Relaxed structures from a DFT study of randomly placed interstitial O atoms in Ni2Si (Pnma); 6.2 per 100 lattice sites

They can include metastable forms, forms that only their symmetry keeps from distorting, and reference structures, such as a clean host or a free molecule. Many lattices were held, and may come from another functional. Learned potentials proposed many of the starting structures, and made any amorphous part.

A periodic cell (128 Ni, 12 O and 64 Si atoms), relaxed in PBEsol with the lattice free:
204
Lattice="-10.0478 -3.6045 -7.1787 -10.1366 3.7661 7.2164 -0.0787 11.1236 -7.2329" pbc="T T T"
Ni -9.864 6.619 -13.006
Si -8.754 8.431 -11.703
Si -13.626 8.466 -11.61
Ni -11.066 4.736 -11.271
Ni -11.065 8.491 -11.277
Ni -9.567 6.677 -10.414
Ni -9.532 2.992 -10.267
Si -11.751 6.605 -10.015
Si -6.608 6.627 -9.989
Ni -7.954 8.425 -9.452
Ni -12.873 8.484 -9.313
Ni -12.916 4.718 -9.242
Ni -8.005 4.616 -9.079
Ni -10.47 4.888 -8.926
Ni -5.424 8.322 -8.947
Ni -10.405 8.44 -8.748
Ni -15.355 8.536 -8.715
Ni -10.361 1.02 -8.588
Si -3.917 10.229 -8.18
Si -9.074 2.814 -8.075
Si -9.178 6.586 -8.07
Si -9.239 10.305 -8.098
Si -14.092 10.396 -8.079
Si -8.996 -0.808 -7.972
Si -14.063 6.633 -8.004
Ni -6.943 6.694 -7.769
Ni -11.771 10.314 -7.756
Ni -7.037 10.259 -7.836
Ni -12.025 2.824 -7.659
Ni -11.754 6.567 -7.695
Ni -1.721 10.191 -7.684
Ni -16.804 10.384 -7.746
Ni -6.957 2.967 -7.589
O -10.074 3.816 -7.058
O -4.841 5.285 -7.067
O -4.898 9.239 -7.106
Ni -13.531 8.536 -6.858
Ni -8.558 8.471 -6.862
Ni -13.502 4.744 -6.757
Ni -3.231 8.217 -6.778
Ni -18.362 8.658 -6.75
Ni -13.51 1.017 -6.717
Ni -8.44 1.043 -6.658
Ni -8.298 4.859 -6.655
Si -16.144 8.504 -6.48
Si -11.191 8.457 -6.477
Si -11.14 -2.675 -6.361
Si -16.316 4.76 -6.401
Si -11.21 1.041 -6.347
Si -6.2 0.998 -6.262
Si -11.319 4.763 -6.266
Si -1.13 8.414 -6.326
Si -6.29 8.458 -6.329
Si -6.204 4.725 -6.127
Ni -14.943 6.552 -5.788
Ni -9.934 10.259 -5.767
Ni -14.957 10.365 -5.806
Ni -9.884 -0.813 -5.718
Ni -14.957 2.85 -5.701
Ni -9.898 6.544 -5.74
Ni -4.804 6.688 -5.526
Ni -9.833 2.659 -5.376
Ni -4.719 2.851 -5.376
Ni -17.482 6.805 -5.389
Ni -12.437 6.828 -5.401
Ni -4.835 10.334 -5.429
Ni -7.374 10.418 -5.391
Ni -12.465 10.471 -5.443
Ni -17.467 10.574 -5.399
Ni -7.331 6.748 -5.324
Ni -12.395 -0.796 -5.097
Ni -7.367 -0.849 -5.067
Ni -12.379 2.901 -5.062
Ni -2.306 6.44 -5.11
Ni -2.33 10.223 -5.149
Ni -7.263 2.845 -4.985
Si -13.859 8.441 -4.614
Si -8.768 8.408 -4.596
Si -19.013 8.496 -4.605
Si -8.893 12.097 -4.565
Si -13.732 4.676 -4.508
Si -13.802 12.144 -4.489
Si -13.687 1.042 -4.421
Si -8.626 4.635 -4.447
Si -3.508 8.335 -4.411
Si -8.646 0.987 -4.346
Si -3.413 4.571 -4.312
Ni -15.859 4.733 -4.179
Ni -15.975 8.399 -4.179
Ni -10.75 4.656 -4.053
Ni -10.884 8.369 -4.103
Ni -5.807 12.046 -4.052
Ni -11.134 12.128 -4.111
Ni -16.121 12.204 -4.14
Ni -10.995 1.003 -3.992
Ni -5.871 0.962 -4.002
Ni -16.004 1.076 -4.032
Ni -5.613 4.658 -3.962
Ni -5.713 8.32 -3.996
O -12.565 5.697 -3.679
O -12.651 9.334 -3.686
O -17.805 9.352 -3.69
O -17.837 5.867 -3.555
O -7.734 9.353 -3.53
O -7.669 5.699 -3.449
Ni -9.287 -0.851 -3.187
Ni -4.193 -0.921 -3.187
Ni -14.216 -0.79 -3.172
Ni -14.232 2.862 -3.162
Ni -14.604 10.345 -3.227
Ni -9.511 10.369 -3.153
Ni -4.092 6.446 -3.112
Ni -14.487 6.644 -3.145
Ni -9.397 6.667 -3.121
Ni -4.147 10.199 -3.123
Ni -4.169 2.738 -3.021
Ni -9.171 2.858 -3.04
Si -6.495 -0.888 -2.821
Si -11.577 -0.81 -2.799
Si -6.476 2.822 -2.765
Si -16.617 2.944 -2.819
Si -11.513 2.882 -2.764
Si -1.663 6.476 -2.762
Si -16.438 -0.717 -2.712
Si -1.418 2.769 -2.699
Si -6.395 10.242 -2.743
Si -11.632 10.339 -2.677
Si -6.324 6.528 -2.624
Si -16.598 6.643 -2.619
Si -11.503 6.608 -2.613
Ni -13.008 12.128 -2.183
Ni -2.719 0.945 -2.087
Ni -12.81 1.037 -2.101
Ni -7.776 0.964 -2.148
Ni -17.849 1.083 -2.091
Ni -2.768 4.547 -2.025
Ni -12.999 8.225 -1.863
Ni -7.882 11.919 -1.923
Ni -12.909 4.542 -1.814
Ni -17.98 4.621 -1.815
Ni -15.463 4.638 -1.787
Ni -7.825 8.173 -1.812
Ni -15.636 8.525 -1.753
Ni -10.428 12.354 -1.763
Ni -7.778 4.499 -1.749
Ni -5.243 0.846 -1.492
Ni -15.321 1.129 -1.496
Ni -10.287 1.069 -1.5
Ni -5.279 4.609 -1.451
Ni -10.337 4.694 -1.485
Ni -10.403 8.465 -1.468
Ni -5.321 8.409 -1.443
Si -13.904 6.42 -0.898
Si -8.987 10.237 -0.874
Si -14.227 10.301 -0.941
Si -9.076 14.008 -0.869
Si -9.101 6.546 -0.762
Si -4.169 6.491 -0.775
Si -4.018 2.74 -0.75
Si -9.001 2.856 -0.725
Si -14.139 2.984 -0.73
Ni -6.618 2.696 -0.469
Ni -12.084 10.092 -0.488
Ni -6.728 10.227 -0.508
Ni -11.738 2.836 -0.408
Ni -1.721 2.762 -0.402
Ni -16.761 2.955 -0.396
Ni -11.668 6.478 -0.351
Ni -6.733 6.458 -0.377
O -10.341 11.101 -0.108
O -15.335 5.895 -0.026
Ni -3.392 0.887 0.448
Ni -8.431 1.005 0.406
Ni -13.511 1.127 0.403
Ni -18.514 1.154 0.423
Ni -8.556 4.751 0.527
Ni -8.589 8.427 0.491
Ni -13.217 4.691 0.641
Ni -13.29 8.131 0.605
Si -6.049 0.88 0.764
Si -11.171 1.014 0.779
Si -16.173 1.114 0.778
Si -6.156 4.609 0.79
Si -11.014 4.647 0.877
Si -11.111 8.371 0.862
Ni -9.888 2.779 1.52
Ni -4.841 2.759 1.489
Ni -14.945 2.981 1.509
Ni -9.913 6.541 1.576
Ni -7.365 2.998 1.832
Ni -9.935 10.099 1.754
Ni -7.421 6.594 2.121
Ni -12.417 2.864 2.157
Ni -12.343 6.486 2.227
Si -8.629 4.711 2.829
Si -8.811 8.342 2.756
Si -13.706 4.709 2.87
Ni -10.971 4.721 3.214
Ni -11.053 8.382 3.268
O -7.571 1.889 3.576
Ni -9.444 2.967 4.043
Ni -9.28 6.547 4.075
Si -11.66 2.872 4.413
Ni -10.35 4.723 5.775

A periodic cell (128 Ni, 12 O and 64 Si atoms), relaxed in PBEsol with the lattice free:
204
Lattice="5.014 -11.073 -0.0064 10.0668 7.3988 -0.0188 -0.0246 -0.0026 14.4744" pbc="T T T"
Ni 1.6 -2.754 0.401
Ni 11.676 -2.784 0.363
Ni 6.695 0.898 0.4
Ni 11.773 0.896 0.378
Ni 6.898 4.663 0.437
Ni 6.62 -6.487 0.465
Ni 1.809 0.899 0.538
Ni 6.959 -2.822 0.588
Si 9.169 -2.784 0.726
Si 9.126 4.636 0.742
Si 4.01 -6.455 0.79
Si 4.07 0.943 0.783
Si 9.024 0.917 0.765
Si 8.866 -6.48 0.853
Si 3.878 -2.818 0.901
Si 13.864 -2.738 0.927
Ni 10.296 -4.653 1.43
Ni 10.327 -0.918 1.408
Ni 5.222 -8.326 1.498
Ni 5.283 -4.55 1.467
Ni 10.382 2.742 1.46
Ni 5.432 2.665 1.735
Ni 2.806 -4.769 1.831
Ni 5.309 -0.778 1.758
Ni 7.898 2.852 1.773
Ni 10.333 6.411 1.76
Ni 7.871 -8.398 1.86
Ni 2.81 -1.116 1.901
Ni 12.797 -4.589 2.036
Ni 7.769 -4.686 2.101
Ni 7.836 -0.885 2.089
Ni 12.795 -0.91 2.091
Si 6.303 -6.431 2.688
Si 1.292 -2.781 2.718
Si 11.508 -2.764 2.707
Si 1.29 0.939 2.733
Si 6.47 0.909 2.722
Si 6.617 -2.741 2.834
Si 11.641 0.959 2.764
Si 6.641 4.567 2.788
Ni 9.423 -6.415 3.002
Ni 9.198 -2.779 3.031
Ni 9.463 0.817 3.05
Ni 9.095 4.567 3.126
Ni 4.098 -6.45 3.212
Ni 14.133 -2.803 3.185
Ni 4.415 -2.67 3.173
Ni 4.299 1.061 3.249
O 7.763 1.78 3.508
O 2.576 -3.64 3.601
O 2.579 0.035 3.602
O 7.305 -7.472 3.69
Ni 10.994 -4.598 3.947
Ni 5.9 -4.627 4.029
Ni 10.938 -0.943 3.982
Ni 5.576 -8.428 4.115
Ni 5.958 -0.864 4.129
Ni 10.711 2.745 4.084
Ni 0.658 -0.97 4.17
Ni 5.691 2.859 4.171
Si 8.557 -4.617 4.307
Si 13.48 -4.644 4.414
Si 8.596 -0.924 4.365
Si 13.465 -0.915 4.425
Si 8.577 -8.242 4.632
Si 3.706 -4.62 4.572
Si 3.724 -0.928 4.604
Si 8.607 2.812 4.623
Ni 7.286 -2.802 5.102
Ni 12.291 -2.758 5.095
Ni 12.329 0.998 5.075
Ni 7.231 4.58 5.136
Ni 7.248 -6.264 5.394
Ni 9.73 -6.229 5.425
Ni 9.78 -2.875 5.377
Ni 2.24 -2.59 5.43
Ni 7.196 0.845 5.374
Ni 2.16 1.05 5.377
Ni 9.73 4.717 5.502
Ni 4.692 -10.212 5.739
Ni 4.801 -2.8 5.744
Ni 9.789 0.924 5.74
Ni 4.745 -6.451 5.805
Ni 4.674 0.99 5.826
Si 11.224 -0.86 6.231
Si 6.082 2.752 6.342
Si 11.237 2.761 6.295
Si 6.095 -4.595 6.429
Si 11.145 -4.588 6.365
Si 5.871 -8.332 6.459
Si 0.994 -0.949 6.511
Si 5.923 -0.861 6.478
Ni 8.167 -0.957 6.617
Ni 8.48 -4.507 6.728
Ni 8.061 -8.28 6.84
Ni 13.479 -4.659 6.792
Ni 3.349 -4.586 6.832
Ni 13.422 -0.9 6.793
Ni 8.199 2.715 6.83
Ni 3.363 -0.847 6.869
O 10.095 -7.284 7.303
O 10.266 -1.895 7.258
O 10.111 3.644 7.313
Ni 6.605 -2.711 7.632
Ni 11.664 0.926 7.634
Ni 6.589 -6.449 7.724
Ni 11.996 -2.843 7.696
Ni 6.563 0.981 7.748
Ni 6.884 4.697 7.735
Ni 1.567 0.913 7.768
Ni 1.896 -2.698 7.853
Si 14.168 -2.786 8.013
Si 4.092 -2.732 8.016
Si 8.971 0.865 7.974
Si 3.872 -6.46 8.105
Si 8.825 -6.352 8.079
Si 8.907 -2.706 8.068
Si 3.891 1.001 8.121
Si 8.991 4.641 8.216
Ni 10.328 -4.576 8.647
Ni 5.21 -4.648 8.704
Ni 5.198 -8.301 8.772
Ni 5.211 -0.865 8.79
Ni 10.298 6.416 8.762
Ni 7.8 -0.795 9.022
Ni 10.332 -0.77 8.983
Ni 10.261 2.526 9.02
Ni 5.256 2.63 9.031
Ni 7.758 -4.425 9.068
Ni 12.814 -0.884 9.336
Ni 7.732 -8.226 9.375
Ni 2.704 -4.642 9.354
Ni 12.816 -4.615 9.362
Ni 2.687 -0.841 9.378
Ni 7.787 2.754 9.388
Si 6.317 -6.449 9.945
Si 6.252 -2.759 9.896
Si 11.613 -2.745 10.001
Si 1.447 -2.786 10.083
Si 6.465 0.889 10.081
Si 11.533 0.913 10.067
Si 1.43 0.977 10.067
Si 6.592 4.589 10.056
Ni 9.397 -6.433 10.241
Ni 9.409 -2.835 10.317
Ni 4.023 -2.736 10.33
Ni 14.191 -2.75 10.311
Ni 4.105 -6.452 10.441
Ni 9.236 4.595 10.45
Ni 4.094 0.946 10.46
Ni 9.122 0.856 10.464
O 7.539 -1.932 10.811
O 7.425 -5.422 10.877
Ni 10.991 -4.617 11.235
Ni 5.868 -8.225 11.272
Ni 5.63 -4.525 11.288
Ni 0.782 -0.891 11.261
Ni 5.613 -0.896 11.337
Ni 10.917 -0.922 11.327
Ni 5.872 2.75 11.355
Ni 10.914 2.747 11.351
Si 8.548 -8.234 11.597
Si 3.419 -4.603 11.647
Si 13.567 -4.599 11.617
Si 3.409 -0.908 11.639
Si 13.588 -0.903 11.635
Si 8.612 2.735 11.644
Si 8.734 -4.564 11.732
Si 8.686 -0.944 11.758
Ni 2.183 -2.765 12.332
Ni 12.308 -2.756 12.318
Ni 2.217 0.946 12.328
Ni 7.313 0.859 12.3
Ni 7.327 4.562 12.333
Ni 12.343 0.906 12.354
Ni 7.214 -6.558 12.607
Ni 9.756 -6.363 12.629
Ni 7.228 -2.935 12.634
Ni 4.728 -9.988 12.653
Ni 4.656 -2.854 12.709
Ni 9.803 -2.714 12.914
Ni 9.811 4.642 12.946
Ni 4.738 -6.425 12.977
Ni 4.79 0.922 12.978
Ni 9.851 0.913 12.987
Si 1.045 -0.944 13.49
Si 6.18 -0.918 13.532
Si 10.972 -4.642 13.604
Si 11.166 -0.924 13.608
Si 6.218 2.698 13.554
Si 11.107 2.769 13.644
Si 5.925 -8.325 13.67
Si 6.032 -4.59 13.692
Ni 8.154 -8.406 13.89
Ni 13.175 -4.641 13.891
Ni 3.169 -0.863 13.927
Ni 8.441 2.755 13.925
Ni 8.436 -4.679 14.021
Ni 3.35 -4.584 13.966
Ni 8.378 -0.939 14.019
Ni 13.456 -0.938 14.024
O 14.954 -3.668 14.372
O 5.034 3.685 14.405
O 4.987 -1.818 14.464

A periodic cell (128 Ni, 12 O and 64 Si atoms), relaxed in PBEsol with the lattice free:
204
Lattice="-10.0289 -7.3683 -0.0428 -10.0702 7.4231 -0.0469 -0.0643 0.0041 -14.4674" pbc="T T T"
O -9.928 1.753 -14.388
Ni -3.558 0.932 -14.116
Ni -8.52 4.654 -14.141
Ni -8.18 -2.709 -13.96
Ni -8.2 0.784 -14.015
Ni -13.571 0.968 -14.004
Ni -18.271 1.052 -14.036
Ni -13.58 4.678 -14.047
Ni -13.257 -2.72 -13.939
Si -16.085 0.938 -13.655
Si -5.988 0.984 -13.71
Si -11.215 4.67 -13.737
Si -11.305 -6.414 -13.645
Si -16.336 -2.686 -13.647
Si -5.998 -2.734 -13.612
Si -11.321 0.924 -13.631
Si -11.125 -2.714 -13.537
Ni -14.875 -0.922 -13.028
Ni -9.843 -0.91 -13.004
Ni -14.919 2.802 -12.955
Ni -4.851 -0.884 -12.91
Ni -9.803 -4.789 -12.758
Ni -9.827 2.948 -12.763
Ni -9.859 6.394 -12.775
Ni -2.323 -0.807 -12.685
Ni -7.261 2.678 -12.656
Ni -4.72 2.665 -12.691
Ni -12.281 -4.551 -12.363
Ni -7.338 -0.916 -12.351
Ni -17.353 -0.838 -12.378
Ni -12.402 2.839 -12.421
Ni -7.315 -4.607 -12.279
Ni -12.378 -0.867 -12.319
Si -13.841 4.643 -11.821
Si -8.642 4.686 -11.841
Si -13.55 -2.75 -11.655
Si -8.592 -2.769 -11.689
Si -3.607 0.892 -11.669
Si -18.706 0.957 -11.696
Si -13.679 0.978 -11.709
Si -8.613 0.959 -11.685
Ni -15.76 -2.705 -11.497
Ni -11.01 -6.527 -11.386
Ni -10.942 0.954 -11.418
Ni -10.872 -2.749 -11.292
Ni -5.967 -2.745 -11.257
Ni -5.993 0.949 -11.305
Ni -15.947 0.983 -11.321
Ni -10.8 4.604 -11.318
O -2.573 -1.831 -10.905
O -7.706 3.68 -10.764
Ni -14.284 -0.888 -10.481
Ni -9.165 -0.924 -10.472
Ni -14.236 2.849 -10.46
Ni -9.224 -4.596 -10.404
Ni -4.473 -0.87 -10.352
Ni -4.098 2.746 -10.351
Ni -9.144 6.44 -10.421
Ni -9.468 2.697 -10.332
Si -11.539 -4.62 -10.103
Si -16.579 -0.889 -10.123
Si -11.487 -0.896 -10.101
Si -11.683 2.804 -10.133
Si -6.456 -4.601 -9.998
Si -6.665 -0.877 -10.037
Si -1.341 -0.95 -9.956
Si -6.386 2.75 -10.02
Ni -12.862 0.936 -9.482
Ni -7.79 -2.758 -9.373
Ni -12.787 -2.685 -9.401
Ni -2.79 0.849 -9.396
Ni -17.845 1.013 -9.431
Ni -7.817 1.005 -9.382
Ni -12.907 4.586 -9.157
Ni -10.297 -6.517 -9.092
Ni -15.378 -2.845 -9.118
Ni -7.849 4.81 -9.087
Ni -10.362 0.783 -9.031
Ni -10.279 -2.789 -8.787
Ni -15.341 0.93 -8.817
Ni -5.301 0.918 -8.754
Ni -10.382 4.594 -8.755
Ni -5.333 -2.731 -8.722
Si -13.898 -0.871 -8.251
Si -8.857 -4.578 -8.202
Si -8.901 2.848 -8.168
Si -9.001 -0.898 -8.12
Si -3.986 -0.903 -8.079
Si -14.23 2.836 -8.101
Si -9.16 6.544 -8.054
Si -4.138 2.846 -8.036
Ni -12.018 2.762 -7.857
Ni -11.963 -4.566 -7.838
Ni -11.666 -0.885 -7.769
Ni -16.965 -0.77 -7.772
Ni -6.651 -4.61 -7.659
Ni -6.7 -0.931 -7.703
Ni -1.644 -0.883 -7.728
Ni -6.669 2.823 -7.702
O -15.157 -1.78 -7.377
O -10.067 -5.51 -7.298
O -9.906 1.79 -7.221
Ni -8.441 -2.781 -6.853
Ni -13.555 0.958 -6.909
Ni -3.481 0.98 -6.864
Ni -13.198 -2.703 -6.786
Ni -8.135 0.876 -6.8
Ni -18.279 0.997 -6.77
Ni -13.509 4.701 -6.834
Ni -8.515 4.665 -6.787
Si -10.983 -2.764 -6.538
Si -16.07 0.945 -6.475
Si -5.962 0.946 -6.456
Si -11.152 4.636 -6.518
Si -11.282 -6.415 -6.399
Si -16.318 -2.727 -6.416
Si -6.142 -2.75 -6.394
Si -11.28 0.988 -6.44
Ni -9.764 -0.865 -5.849
Ni -4.823 -0.918 -5.759
Ni -14.897 2.817 -5.788
Ni -4.836 2.855 -5.778
Ni -9.895 6.545 -5.8
Ni -9.771 -4.527 -5.503
Ni -14.837 -0.815 -5.524
Ni -9.816 2.937 -5.549
Ni -2.337 -0.81 -5.42
Ni -12.276 -0.749 -5.385
Ni -12.343 2.959 -5.448
Ni -12.339 -4.554 -5.172
Ni -17.412 -0.869 -5.195
Ni -7.291 -0.911 -5.185
Ni -7.285 -4.598 -5.135
Ni -7.312 2.783 -5.139
Si -3.803 -2.774 -4.57
Si -13.729 -2.746 -4.602
Si -13.802 1 -4.617
Si -8.465 -2.747 -4.48
Si -8.502 0.938 -4.499
Si -3.622 0.93 -4.497
Si -18.699 0.987 -4.504
Si -8.601 4.637 -4.481
Ni -10.693 -2.678 -4.265
Ni -10.958 -6.455 -4.174
Ni -15.958 -2.692 -4.189
Ni -10.714 0.883 -4.237
Ni -16.048 1.018 -4.096
Ni -5.925 0.962 -4.122
Ni -10.817 4.588 -4.088
Ni -6.01 -2.722 -4.03
O -2.584 -1.873 -3.644
O -12.703 1.926 -3.606
O -12.791 -1.726 -3.522
Ni -9.071 -0.91 -3.256
Ni -4.209 2.812 -3.262
Ni -9.255 6.496 -3.251
Ni -9.095 -4.551 -3.178
Ni -4.463 -0.85 -3.166
Ni -9.226 2.749 -3.209
Ni -14.502 2.921 -3.206
Ni -14.439 -0.665 -3.13
Si -11.493 -4.528 -2.951
Si -16.642 -0.873 -2.887
Si -6.484 2.808 -2.884
Si -11.392 -0.871 -2.832
Si -6.649 -0.866 -2.806
Si -1.395 -0.879 -2.754
Si -6.612 -4.596 -2.748
Si -11.427 2.783 -2.711
Ni -17.875 0.908 -2.197
Ni -2.812 0.903 -2.248
Ni -7.806 0.977 -2.152
Ni -7.84 4.616 -2.245
Ni -7.785 -2.74 -2.042
Ni -12.895 4.459 -1.964
Ni -12.857 -2.91 -1.9
Ni -10.34 -2.64 -1.871
Ni -12.832 0.765 -1.854
Ni -10.335 -6.222 -1.828
Ni -15.384 -2.563 -1.821
Ni -10.335 0.848 -1.81
Ni -5.324 0.986 -1.586
Ni -5.314 -2.745 -1.521
Ni -15.377 0.986 -1.525
Ni -10.366 4.695 -1.513
Si -3.983 2.72 -0.984
Si -9.043 2.861 -0.985
Si -8.907 6.476 -0.992
Si -8.777 -4.626 -0.93
Si -4.145 -0.91 -0.851
Si -14.014 -0.932 -0.794
Si -8.986 -0.949 -0.843
Si -14.178 2.805 -0.844
Ni -1.942 -0.95 -0.602
Ni -6.908 2.765 -0.624
Ni -11.874 -4.708 -0.511
Ni -16.731 -0.889 -0.492
Ni -11.597 -0.945 -0.455
Ni -11.967 2.79 -0.472
Ni -6.578 -4.586 -0.364
Ni -6.598 -0.908 -0.45
O -9.978 -7.298 -0.076
O -10.059 -3.733 -0.098
O -5.078 3.708 -0.033
